Relaxed structures from a DFT study of the 180° domain wall on (21-30) in wurtzite Al0.750Ga0.250N

They can include metastable forms and reference structures, such as a clean host or a free molecule. Learned potentials proposed many of the starting structures, and made any amorphous part.

The alloy with the wall at one place (81 Al, 27 Ga and 108 N atoms), relaxed in r2SCAN+rVV10:
216
Lattice="10.0617 0 -0.0035 0 8.2561 0 -0.0097 2.9468 27.6582" pbc="T T T"
N 7.736 0.266 0.347
N 2.609 0.244 0.372
Ga 4.595 0.266 0.409
Al 9.655 0.256 0.366
N 0.149 1.995 0.722
Al 2.065 1.976 0.73
N 5.229 2.029 0.74
Al 7.141 1.985 0.717
Al 4.606 5.549 1.44
N 7.718 5.511 1.389
N 2.704 5.597 1.433
Al 9.636 5.553 1.385
N 0.181 7.298 1.679
Al 2.071 7.321 1.723
Ga 7.108 7.306 1.705
N 5.174 7.294 1.769
N 2.715 2.558 2.392
Al 4.604 2.603 2.407
N 7.715 2.597 2.401
Al 9.611 2.597 2.386
N 0.142 4.352 2.694
Al 7.101 4.358 2.724
Ga 2.079 4.36 2.753
N 5.202 4.359 2.764
N 2.681 7.91 3.43
Ga 9.628 7.918 3.421
Al 4.586 7.914 3.451
N 7.681 7.924 3.461
Al 2.092 1.418 3.767
N 5.195 1.424 3.77
Al 7.099 1.428 3.756
N 0.198 1.468 3.757
N 7.67 4.986 4.408
Ga 9.618 4.958 4.439
N 2.702 4.97 4.494
Al 4.596 4.96 4.456
N 0.213 6.741 4.818
Al 2.103 6.733 4.796
N 5.189 6.726 4.797
Al 7.091 6.731 4.788
N 7.754 2.002 5.423
N 2.678 2.004 5.468
Al 4.574 2.007 5.459
Al 9.648 2.001 5.455
N 0.207 3.738 5.798
Al 2.102 3.774 5.821
N 5.135 3.771 5.819
Ga 7.087 3.778 5.806
N 2.692 7.324 6.495
Al 4.585 7.309 6.491
N 7.736 7.261 6.48
Al 9.636 7.321 6.486
N 0.163 0.829 6.827
Al 2.072 0.827 6.825
N 5.169 0.817 6.789
Ga 7.119 0.82 6.822
N 2.686 4.368 7.52
Al 4.586 4.375 7.523
Ga 9.63 4.368 7.509
N 7.68 4.381 7.551
Al 2.104 6.14 7.85
Al 7.089 6.14 7.849
N 0.215 6.165 7.821
N 5.186 6.143 7.855
N 2.63 1.422 8.53
Ga 4.581 1.422 8.536
Al 9.641 1.421 8.529
N 7.734 1.433 8.56
N 0.188 3.167 8.901
Al 2.079 3.195 8.871
N 5.216 3.228 8.884
Al 7.111 3.183 8.88
N 7.681 6.754 9.526
N 2.684 6.732 9.553
Al 4.588 6.726 9.561
Ga 9.633 6.729 9.552
N 0.187 8.533 9.902
Al 2.078 8.492 9.888
N 5.216 8.472 9.924
Al 7.11 8.508 9.89
N 2.707 3.801 10.54
N 7.729 3.736 10.569
Al 4.595 3.776 10.58
Al 9.626 3.773 10.563
N 0.189 5.513 10.941
Al 2.093 5.546 10.911
N 5.142 5.546 10.93
Ga 7.092 5.533 10.915
N 2.707 9.045 11.58
Al 4.592 9.079 11.604
N 7.734 9.11 11.569
Al 9.628 9.077 11.593
N 0.148 2.576 11.89
Ga 2.086 2.594 11.933
N 5.196 2.588 11.932
Al 7.096 2.593 11.934
N 2.685 6.13 12.619
Al 4.57 6.14 12.637
Al 9.645 6.148 12.616
N 7.76 6.102 12.652
N 0.17 7.898 12.92
Al 2.099 7.887 12.922
N 5.131 7.895 12.94
Ga 7.124 7.888 12.918
N 2.704 3.217 13.648
Al 4.619 3.214 13.621
N 7.65 3.222 13.602
Ga 9.634 3.228 13.592
N 0.207 4.983 13.931
Al 2.109 4.947 13.962
Al 7.101 4.949 13.973
N 5.189 4.959 13.96
Al 0.269 8.502 14.706
N 2.184 8.499 14.71
Al 5.263 8.503 14.719
N 7.163 8.461 14.761
N 9.739 1.962 15.038
Al 2.786 1.975 15.059
N 4.705 1.989 15.062
Ga 7.763 1.976 15.086
N 2.238 5.552 15.745
Ga 0.248 5.566 15.772
Al 5.271 5.557 15.751
N 7.203 5.554 15.761
Al 2.778 7.314 16.044
N 4.656 7.301 16.017
Al 7.813 7.299 16.058
N 9.702 7.365 16.06
Ga 0.278 2.598 16.745
N 2.225 2.604 16.74
Al 5.281 2.607 16.738
N 7.171 2.619 16.801
Al 2.797 4.371 17.08
N 4.689 4.367 17.081
Al 7.782 4.372 17.094
N 9.674 4.375 17.13
N 2.176 7.914 17.747
N 7.233 7.928 17.742
Al 0.273 7.911 17.764
Ga 5.289 7.908 17.756
N 9.687 9.638 18.105
Al 2.785 9.672 18.099
N 4.677 9.716 18.11
Al 7.795 9.681 18.124
N 2.172 4.945 18.778
Al 5.28 4.942 18.783
N 7.173 4.921 18.794
Al 0.273 4.953 18.803
Al 2.749 6.723 19.11
N 4.647 6.68 19.112
Ga 7.833 6.718 19.129
N 9.788 6.725 19.122
Ga 0.265 10.267 19.821
N 2.214 10.269 19.791
Al 5.289 10.276 19.802
N 7.197 10.259 19.825
Al 2.784 3.776 20.136
N 4.689 3.781 20.148
Al 7.791 3.773 20.156
N 9.689 3.818 20.157
Al 0.26 7.311 20.841
N 2.158 7.342 20.797
Ga 5.296 7.309 20.826
N 7.244 7.326 20.874
N 4.656 9.108 21.131
Al 2.765 9.092 21.155
Al 7.817 9.091 21.177
N 9.707 9.056 21.202
N 2.142 4.323 21.823
Al 5.3 4.361 21.839
Al 0.249 4.367 21.854
N 7.204 4.363 21.857
Ga 2.771 6.125 22.188
N 4.721 6.104 22.23
Al 7.815 6.125 22.207
N 9.718 6.13 22.193
N 2.147 9.697 22.832
Al 0.248 9.673 22.882
Ga 5.304 9.681 22.863
N 7.259 9.68 22.88
Al 2.752 3.19 23.199
N 4.648 3.218 23.178
Al 7.827 3.193 23.207
N 9.724 3.19 23.208
Al 0.239 6.72 23.899
N 2.126 6.689 23.925
Al 5.314 6.711 23.904
N 7.217 6.719 23.904
Ga 2.765 8.491 24.222
N 4.71 8.452 24.226
Al 7.826 8.486 24.228
N 9.723 8.488 24.232
Al 0.26 3.779 24.913
N 2.159 3.782 24.9
Ga 5.296 3.793 24.912
N 7.247 3.78 24.907
Al 2.768 5.533 25.266
Al 7.82 5.542 25.262
N 9.709 5.536 25.253
N 4.664 5.592 25.279
Al 0.242 9.088 25.941
N 2.122 9.121 25.942
N 7.262 9.088 25.934
Ga 5.318 9.083 25.96
N 4.638 10.843 26.243
Al 7.826 10.847 26.233
Al 2.727 10.857 26.244
N 9.739 10.85 26.239
N 2.148 6.108 26.934
N 7.216 6.146 26.928
Al 0.236 6.156 26.933
Al 5.299 6.165 26.946
Ga 2.745 7.886 27.273
N 4.733 7.879 27.334
Al 7.806 7.876 27.261
N 9.721 7.893 27.261

The alloy with the wall at one place (81 Al, 27 Ga and 108 N atoms), relaxed in r2SCAN+rVV10:
216
Lattice="10.0617 0 0.0038 0 8.2561 0.0001 0.0103 2.9471 27.658" pbc="T T T"
N 2.68 0.234 0.372
N 7.755 0.217 0.412
Al 9.657 0.24 0.384
Al 4.593 0.255 0.36
N 0.199 1.953 0.724
Al 2.108 1.973 0.731
N 5.136 2 0.697
Ga 7.126 1.981 0.725
N 7.65 5.546 1.41
N 2.69 5.563 1.41
Al 4.617 5.56 1.401
Ga 9.645 5.567 1.439
Al 2.084 7.31 1.703
N 5.223 7.314 1.661
Al 7.106 7.307 1.713
N 0.201 7.355 1.734
N 2.695 2.602 2.408
Al 4.589 2.61 2.382
N 7.689 2.625 2.446
Ga 9.63 2.598 2.419
Al 2.111 4.372 2.738
N 5.193 4.368 2.735
Al 7.09 4.375 2.749
N 0.224 4.378 2.793
N 2.636 7.906 3.414
Ga 4.582 7.915 3.403
N 7.736 7.939 3.389
Al 9.638 7.907 3.435
N 0.209 1.383 3.779
Al 2.097 1.422 3.765
Al 7.104 1.421 3.772
N 5.209 1.463 3.754
Al 4.587 4.939 4.435
N 7.745 4.909 4.439
N 2.69 4.96 4.447
Al 9.64 4.958 4.47
N 0.157 6.727 4.794
Al 2.066 6.72 4.769
N 5.192 6.681 4.759
Ga 7.134 6.725 4.785
N 2.695 2.011 5.458
Al 4.602 2.022 5.451
N 7.675 2.007 5.471
Ga 9.625 2.013 5.489
N 0.201 3.819 5.829
Al 2.099 3.776 5.799
N 5.203 3.784 5.793
Al 7.108 3.776 5.807
N 2.645 7.341 6.452
Ga 4.594 7.31 6.486
N 7.735 7.33 6.533
Al 9.632 7.314 6.504
Al 2.074 0.841 6.809
Al 7.124 0.832 6.837
N 5.236 0.853 6.778
N 0.182 0.802 6.874
N 2.714 4.324 7.497
Al 4.612 4.366 7.491
N 7.724 4.365 7.497
Al 9.622 4.365 7.52
Ga 2.071 6.124 7.848
N 0.119 6.131 7.867
N 5.225 6.106 7.875
Al 7.128 6.128 7.86
N 2.656 1.444 8.493
Ga 4.606 1.423 8.519
N 7.722 1.425 8.533
Al 9.622 1.421 8.547
N 5.248 3.22 8.833
N 0.162 3.189 8.87
Al 2.064 3.192 8.857
Al 7.139 3.194 8.863
N 2.725 6.695 9.584
Al 4.623 6.714 9.554
N 7.717 6.715 9.559
Al 9.609 6.721 9.567
N 0.104 8.49 9.906
Ga 2.055 8.49 9.878
N 5.246 8.453 9.87
Al 7.139 8.489 9.886
N 2.636 3.778 10.561
Ga 4.59 3.795 10.562
N 7.739 3.788 10.56
Al 9.635 3.781 10.58
N 0.175 5.548 10.915
Al 2.068 5.537 10.919
Al 7.126 5.542 10.924
N 5.235 5.583 10.935
N 2.681 9.13 11.595
Ga 4.612 9.075 11.598
N 7.719 9.085 11.595
Al 9.608 9.098 11.619
N 0.156 2.593 11.909
Al 2.075 2.602 11.906
N 5.248 2.592 11.889
Al 7.153 2.593 11.886
N 2.694 6.106 12.584
N 7.724 6.15 12.592
Al 4.612 6.16 12.603
Al 9.636 6.165 12.594
N 0.113 7.905 12.942
Ga 2.099 7.882 12.926
Al 7.133 7.883 12.924
N 5.215 7.87 12.97
Al 0.272 3.212 13.692
N 2.196 3.188 13.695
Ga 5.298 3.206 13.718
N 7.277 3.221 13.655
Al 2.781 4.917 14.045
Al 7.834 4.942 14.035
N 9.752 4.945 14.034
N 4.691 4.977 14.063
Al 0.26 8.502 14.721
N 2.17 8.536 14.745
Al 5.318 8.494 14.739
N 7.228 8.468 14.71
Al 2.802 2.009 15.031
Ga 7.838 2.003 15.031
N 9.772 2.003 15.007
N 4.694 1.972 15.073
N 2.166 5.508 15.717
Al 5.332 5.545 15.723
N 7.226 5.543 15.709
Al 0.275 5.551 15.705
Al 7.822 7.309 16.046
N 9.717 7.303 16.023
Ga 2.818 7.306 16.063
N 4.763 7.304 16.071
Ga 0.304 2.614 16.747
N 2.257 2.6 16.751
Al 5.303 2.602 16.758
N 7.203 2.618 16.771
Al 2.811 4.37 17.084
N 4.708 4.373 17.073
Al 7.821 4.372 17.071
N 9.721 4.415 17.09
N 7.213 7.933 17.723
Ga 0.291 7.907 17.757
N 2.238 7.919 17.811
Al 5.318 7.908 17.772
Al 2.82 9.681 18.116
N 4.715 9.67 18.108
Al 7.809 9.68 18.099
N 9.705 9.694 18.142
N 7.183 4.941 18.744
Al 0.308 4.948 18.774
N 2.21 4.961 18.779
Al 5.295 4.955 18.774
Al 2.822 6.719 19.135
N 4.724 6.725 19.129
Ga 7.816 6.73 19.124
N 9.757 6.679 19.123
N 7.198 10.221 19.797
Al 0.297 10.267 19.807
N 2.198 10.26 19.81
Al 5.305 10.26 19.804
Al 2.786 3.776 20.145
N 4.686 3.762 20.105
Ga 7.848 3.765 20.132
N 9.809 3.78 20.147
Ga 0.302 7.316 20.835
N 2.255 7.319 20.83
Al 5.304 7.323 20.832
N 7.204 7.326 20.872
N 9.706 9.113 21.143
Al 2.822 9.089 21.163
N 4.717 9.092 21.167
Al 7.809 9.088 21.167
Ga 5.312 4.368 21.845
Al 0.293 4.371 21.854
N 2.201 4.371 21.851
N 7.26 4.381 21.869
Al 2.801 6.137 22.191
Al 7.833 6.139 22.191
N 9.73 6.114 22.222
N 4.69 6.176 22.199
N 7.207 9.709 22.846
Ga 0.301 9.68 22.873
N 2.254 9.674 22.865
Al 5.301 9.672 22.874
Al 2.804 3.189 23.204
N 4.693 3.166 23.239
Al 7.834 3.194 23.205
N 9.73 3.225 23.222
Al 0.286 6.715 23.891
N 2.18 6.749 23.863
Al 5.317 6.73 23.887
N 7.208 6.685 23.876
Al 2.812 8.49 24.229
N 4.714 8.488 24.235
Ga 7.829 8.486 24.226
N 9.778 8.468 24.271
N 2.177 3.74 24.9
Al 0.289 3.772 24.915
Al 5.314 3.77 24.916
N 7.206 3.8 24.879
N 4.76 5.54 25.243
Al 7.822 5.543 25.244
N 9.72 5.521 25.217
Ga 2.818 5.54 25.253
Al 0.316 9.093 25.946
N 2.207 9.072 25.938
Al 5.294 9.091 25.942
N 7.173 9.059 25.963
Al 2.786 10.835 26.241
N 4.71 10.846 26.237
Ga 7.817 10.837 26.228
N 9.814 10.843 26.259
Ga 0.264 6.164 26.924
Al 5.305 6.171 26.926
N 7.221 6.176 26.9
N 2.247 6.162 26.981
Al 2.81 7.898 27.282
N 4.718 7.902 27.274
Al 7.804 7.895 27.283
N 9.711 7.936 27.252

The alloy with the wall at one place (81 Al, 27 Ga and 108 N atoms), relaxed in r2SCAN+rVV10:
216
Lattice="10.0617 0 0 0 8.2561 0 0.0207 2.9473 27.658" pbc="T T T"
N 2.682 0.234 0.373
N 7.756 0.217 0.412
Al 9.658 0.24 0.38
Al 4.594 0.255 0.36
N 0.2 1.952 0.724
Al 2.11 1.973 0.732
N 5.137 2 0.697
Ga 7.127 1.981 0.725
N 7.651 5.546 1.41
N 2.691 5.563 1.411
Al 4.618 5.56 1.401
Ga 9.647 5.567 1.436
Al 2.086 7.31 1.704
N 5.224 7.314 1.661
Al 7.108 7.308 1.713
N 0.203 7.355 1.734
N 2.697 2.602 2.409
Al 4.591 2.61 2.383
N 7.691 2.625 2.446
Ga 9.632 2.598 2.415
Al 2.113 4.371 2.739
N 5.194 4.367 2.736
Al 7.092 4.375 2.75
N 0.226 4.377 2.794
N 2.638 7.905 3.415
Ga 4.584 7.915 3.403
N 7.738 7.939 3.389
Al 9.641 7.907 3.431
N 0.211 1.383 3.779
Al 2.099 1.422 3.766
Al 7.106 1.421 3.772
N 5.211 1.464 3.754
Al 4.59 4.939 4.436
N 7.747 4.909 4.44
N 2.693 4.959 4.449
Al 9.642 4.958 4.467
N 0.16 6.726 4.793
Al 2.068 6.72 4.769
N 5.195 6.681 4.758
Ga 7.136 6.725 4.785
N 2.698 2.011 5.459
Al 4.605 2.023 5.451
N 7.677 2.008 5.471
Ga 9.628 2.013 5.485
N 0.204 3.818 5.831
Al 2.102 3.776 5.802
N 5.206 3.784 5.795
Al 7.111 3.777 5.809
N 2.648 7.34 6.453
Ga 4.597 7.309 6.485
N 7.738 7.33 6.532
Al 9.635 7.313 6.499
Al 2.077 0.84 6.811
Al 7.128 0.832 6.836
N 5.24 0.852 6.776
N 0.186 0.801 6.872
N 2.716 4.323 7.502
Al 4.616 4.366 7.495
N 7.726 4.366 7.5
Al 9.626 4.365 7.519
Ga 2.072 6.124 7.847
N 0.121 6.132 7.865
N 5.227 6.108 7.874
Al 7.13 6.13 7.857
N 2.659 1.439 8.495
Ga 4.608 1.425 8.513
N 7.727 1.423 8.53
Al 9.626 1.42 8.538
N 5.251 3.218 8.836
N 0.166 3.185 8.871
Al 2.067 3.185 8.86
Al 7.141 3.19 8.863
N 2.732 6.698 9.585
Al 4.623 6.713 9.559
N 7.725 6.723 9.557
Al 9.61 6.719 9.566
N 0.116 8.486 9.9
Ga 2.062 8.489 9.891
N 5.257 8.451 9.863
Al 7.145 8.491 9.891
N 2.642 3.772 10.566
Ga 4.589 3.803 10.567
N 7.744 3.784 10.562
Al 9.634 3.785 10.578
N 0.156 5.54 10.886
Al 2.076 5.526 10.885
Al 7.142 5.534 10.885
N 5.225 5.579 10.907
N 2.673 9.137 11.587
Ga 4.648 9.103 11.564
N 7.723 9.104 11.572
Al 9.637 9.119 11.582
N 0.165 2.601 11.915
Al 2.081 2.597 11.918
N 5.258 2.606 11.897
Al 7.158 2.593 11.896
Al 0.252 6.146 12.676
N 2.163 6.089 12.675
Al 5.326 6.149 12.691
N 7.245 6.136 12.673
Ga 2.766 7.86 13.033
Al 7.817 7.876 13.004
N 9.739 7.886 13.007
N 4.745 7.867 13.05
Al 0.272 3.209 13.7
N 2.202 3.193 13.705
Ga 5.297 3.208 13.728
N 7.281 3.227 13.663
Al 2.789 4.942 14.012
N 4.679 5.005 14.031
Al 7.847 4.964 14.006
N 9.735 4.957 14.015
Al 0.271 8.49 14.679
N 2.153 8.533 14.725
Al 5.327 8.492 14.706
N 7.212 8.462 14.679
Al 2.797 2.015 15.038
Ga 7.835 2.007 15.035
N 9.774 1.995 15.004
N 4.694 1.972 15.077
N 2.17 5.505 15.715
Al 5.325 5.549 15.725
N 7.226 5.541 15.706
Al 0.273 5.551 15.713
Al 7.816 7.307 16.047
N 9.718 7.308 16.013
Ga 2.815 7.306 16.071
N 4.765 7.312 16.069
Ga 0.301 2.607 16.747
N 2.253 2.597 16.756
Al 5.301 2.599 16.759
N 7.202 2.615 16.773
Al 2.808 4.37 17.081
N 4.706 4.372 17.069
Al 7.818 4.372 17.067
N 9.719 4.411 17.085
N 7.212 7.935 17.721
Ga 0.287 7.907 17.751
N 2.235 7.921 17.813
Al 5.315 7.91 17.77
Al 2.819 9.682 18.121
N 4.714 9.671 18.111
Al 7.808 9.68 18.102
N 9.703 9.693 18.141
N 7.181 4.94 18.742
Al 0.306 4.947 18.774
N 2.208 4.96 18.779
Al 5.293 4.955 18.773
Al 2.82 6.719 19.135
N 4.723 6.726 19.128
Ga 7.815 6.729 19.123
N 9.756 6.679 19.118
N 7.197 10.222 19.798
Al 0.296 10.266 19.809
N 2.197 10.26 19.812
Al 5.304 10.261 19.806
Al 2.785 3.776 20.146
N 4.685 3.763 20.104
Ga 7.847 3.766 20.131
N 9.808 3.78 20.143
Ga 0.301 7.315 20.833
N 2.254 7.319 20.83
Al 5.303 7.323 20.832
N 7.203 7.326 20.87
N 9.705 9.112 21.14
Al 2.821 9.088 21.164
N 4.716 9.092 21.168
Al 7.808 9.087 21.168
Ga 5.311 4.369 21.845
Al 0.292 4.371 21.854
N 2.201 4.371 21.852
N 7.259 4.381 21.869
Al 2.8 6.137 22.192
Al 7.833 6.139 22.19
N 9.73 6.114 22.218
N 4.69 6.176 22.199
N 7.206 9.709 22.846
Ga 0.3 9.68 22.873
N 2.254 9.673 22.866
Al 5.301 9.672 22.875
Al 2.803 3.189 23.204
N 4.693 3.166 23.239
Al 7.833 3.194 23.205
N 9.729 3.225 23.218
Al 0.286 6.715 23.891
N 2.18 6.749 23.863
Al 5.317 6.73 23.887
N 7.208 6.685 23.875
Al 2.812 8.49 24.23
N 4.714 8.488 24.235
Ga 7.829 8.486 24.227
N 9.778 8.467 24.268
N 2.178 3.74 24.9
Al 0.289 3.772 24.915
Al 5.315 3.77 24.916
N 7.206 3.8 24.879
N 4.76 5.54 25.243
Al 7.823 5.543 25.244
N 9.72 5.521 25.213
Ga 2.818 5.54 25.253
Al 0.316 9.093 25.946
N 2.208 9.072 25.939
Al 5.295 9.091 25.942
N 7.174 9.059 25.963
Al 2.786 10.835 26.242
N 4.71 10.846 26.237
Ga 7.818 10.837 26.228
N 9.815 10.843 26.255
Ga 0.265 6.164 26.924
Al 5.306 6.171 26.926
N 7.222 6.176 26.9
N 2.248 6.162 26.981
N 9.712 7.935 27.249
Al 2.811 7.898 27.283
N 4.719 7.902 27.274
Al 7.805 7.895 27.283

The alloy with the wall at one place (81 Al, 27 Ga and 108 N atoms), relaxed in r2SCAN+rVV10:
216
Lattice="10.0617 0 0 0 8.2561 0 0.0207 2.9473 27.658" pbc="T T T"
N 2.685 0.234 0.375
N 7.759 0.216 0.414
Al 9.662 0.239 0.381
Al 4.597 0.254 0.362
N 0.203 1.952 0.725
Al 2.113 1.972 0.733
N 5.141 2 0.699
Ga 7.131 1.981 0.727
N 7.655 5.546 1.411
N 2.695 5.562 1.412
Al 4.621 5.559 1.403
Ga 9.65 5.566 1.437
Al 2.089 7.31 1.706
N 5.227 7.313 1.663
Al 7.111 7.307 1.715
N 0.206 7.354 1.736
N 2.7 2.601 2.41
Al 4.594 2.609 2.384
N 7.694 2.624 2.447
Ga 9.635 2.597 2.416
Al 2.116 4.371 2.741
N 5.198 4.367 2.738
N 0.23 4.377 2.795
Al 7.095 4.375 2.751
N 2.641 7.905 3.417
Ga 4.588 7.914 3.406
N 7.742 7.939 3.391
Al 9.644 7.907 3.433
N 0.214 1.382 3.78
Al 2.102 1.422 3.767
Al 7.109 1.42 3.773
N 5.214 1.463 3.755
Al 4.593 4.938 4.438
N 7.75 4.909 4.441
N 2.696 4.959 4.45
Al 9.645 4.958 4.468
N 0.163 6.726 4.795
Al 2.071 6.719 4.772
N 5.198 6.681 4.761
Ga 7.139 6.724 4.787
N 2.701 2.011 5.46
Al 4.607 2.022 5.452
N 7.68 2.007 5.472
Ga 9.631 2.012 5.486
N 0.207 3.818 5.831
Al 2.105 3.775 5.803
N 5.209 3.784 5.797
Al 7.113 3.776 5.809
N 2.651 7.34 6.456
Ga 4.599 7.309 6.488
N 7.741 7.33 6.534
Al 9.638 7.312 6.502
Al 2.08 0.84 6.81
Al 7.13 0.832 6.837
N 5.242 0.852 6.778
N 0.188 0.801 6.873
N 2.72 4.323 7.503
Al 4.618 4.366 7.496
N 7.729 4.365 7.499
Al 9.628 4.365 7.517
N 0.125 6.13 7.869
Ga 2.077 6.123 7.853
N 5.231 6.106 7.878
Al 7.135 6.129 7.862
N 2.662 1.442 8.493
Ga 4.611 1.422 8.517
N 7.729 1.425 8.531
Al 9.628 1.42 8.54
N 5.253 3.217 8.839
N 0.17 3.187 8.869
Al 2.072 3.189 8.865
Al 7.145 3.193 8.867
N 2.731 6.695 9.591
Al 4.63 6.714 9.56
N 7.724 6.719 9.561
Al 9.617 6.719 9.569
N 0.111 8.491 9.902
Ga 2.062 8.493 9.88
N 5.252 8.457 9.87
Al 7.145 8.494 9.885
N 2.638 3.767 10.572
Ga 4.598 3.793 10.565
N 7.741 3.784 10.561
Al 9.643 3.783 10.568
N 0.177 5.549 10.921
Al 2.078 5.532 10.921
Al 7.133 5.542 10.916
N 5.237 5.585 10.938
N 2.683 9.132 11.597
Ga 4.62 9.073 11.596
N 7.722 9.09 11.593
Al 9.616 9.088 11.608
N 0.167 2.595 11.925
Al 2.06 2.605 11.949
N 5.274 2.598 11.928
Al 7.154 2.605 11.921
N 2.72 6.078 12.617
Al 4.612 6.136 12.635
N 7.737 6.138 12.611
Al 9.625 6.141 12.624
N 0.114 7.898 12.934
Ga 2.107 7.877 12.92
Al 7.137 7.888 12.915
N 5.213 7.866 12.963
N 2.644 3.186 13.631
Ga 4.639 3.216 13.626
N 7.741 3.246 13.577
Al 9.65 3.23 13.601
Al 2.088 4.926 13.96
N 0.173 4.962 13.951
N 5.23 4.991 13.975
Al 7.144 4.962 13.95
Al 0.261 8.509 14.71
N 2.166 8.524 14.741
Al 5.318 8.493 14.732
N 7.225 8.461 14.704
N 9.779 1.997 15.013
Al 2.792 1.978 15.071
N 4.705 1.951 15.1
Ga 7.799 1.987 15.059
N 2.181 5.511 15.746
Al 0.262 5.561 15.74
N 7.25 5.552 15.741
Al 5.331 5.553 15.764
Al 7.831 7.306 16.044
N 9.719 7.311 16.016
Ga 2.822 7.296 16.06
N 4.762 7.304 16.07
Ga 0.302 2.612 16.736
N 2.251 2.599 16.76
Al 5.305 2.6 16.755
N 7.2 2.624 16.778
Al 2.814 4.367 17.081
N 4.706 4.367 17.075
Al 7.829 4.376 17.07
N 9.721 4.409 17.09
N 7.216 7.937 17.721
Ga 0.296 7.912 17.757
N 2.242 7.92 17.811
Al 5.32 7.912 17.772
Al 2.823 9.68 18.124
N 4.717 9.672 18.113
Al 7.813 9.68 18.105
N 9.707 9.697 18.139
N 7.186 4.939 18.747
Al 0.313 4.946 18.778
N 2.214 4.958 18.782
Al 5.298 4.953 18.779
Al 2.824 6.718 19.134
N 4.728 6.724 19.128
Ga 7.818 6.73 19.122
N 9.76 6.679 19.117
N 7.201 10.222 19.8
Al 0.3 10.267 19.808
N 2.201 10.26 19.814
Al 5.308 10.26 19.807
Al 2.789 3.775 20.148
N 4.689 3.762 20.108
Ga 7.852 3.766 20.135
N 9.812 3.78 20.146
Ga 0.305 7.315 20.834
N 2.258 7.318 20.83
Al 5.308 7.323 20.833
N 7.208 7.325 20.872
N 9.709 9.112 21.141
Al 2.825 9.087 21.165
N 4.72 9.091 21.169
Al 7.812 9.087 21.169
Ga 5.316 4.368 21.848
Al 0.297 4.37 21.856
N 2.205 4.37 21.854
N 7.263 4.38 21.872
Al 2.804 6.136 22.192
Al 7.837 6.138 22.192
N 9.734 6.114 22.219
N 4.694 6.175 22.2
N 7.21 9.709 22.847
Ga 0.304 9.679 22.874
N 2.258 9.672 22.867
Al 5.305 9.671 22.876
Al 2.807 3.188 23.206
N 4.697 3.165 23.242
Al 7.837 3.193 23.207
N 9.733 3.224 23.22
Al 0.29 6.714 23.892
N 2.184 6.749 23.864
Al 5.321 6.729 23.889
N 7.212 6.685 23.877
Al 2.816 8.489 24.232
N 4.718 8.487 24.237
Ga 7.833 8.486 24.228
N 9.782 8.467 24.269
N 2.181 3.739 24.902
Al 0.293 3.771 24.917
Al 5.319 3.769 24.918
N 7.21 3.799 24.881
N 4.764 5.539 25.245
Al 7.827 5.542 25.245
N 9.724 5.52 25.214
Ga 2.822 5.539 25.254
Al 0.32 9.092 25.947
N 2.211 9.071 25.94
Al 5.298 9.09 25.944
N 7.177 9.058 25.965
Al 2.79 10.834 26.244
N 4.714 10.846 26.239
Ga 7.821 10.836 26.23
N 9.818 10.842 26.256
Ga 0.269 6.163 26.925
Al 5.31 6.17 26.927
N 7.225 6.175 26.901
N 2.252 6.161 26.982
N 9.716 7.935 27.25
Al 2.815 7.898 27.284
N 4.723 7.902 27.276
Al 7.809 7.894 27.284
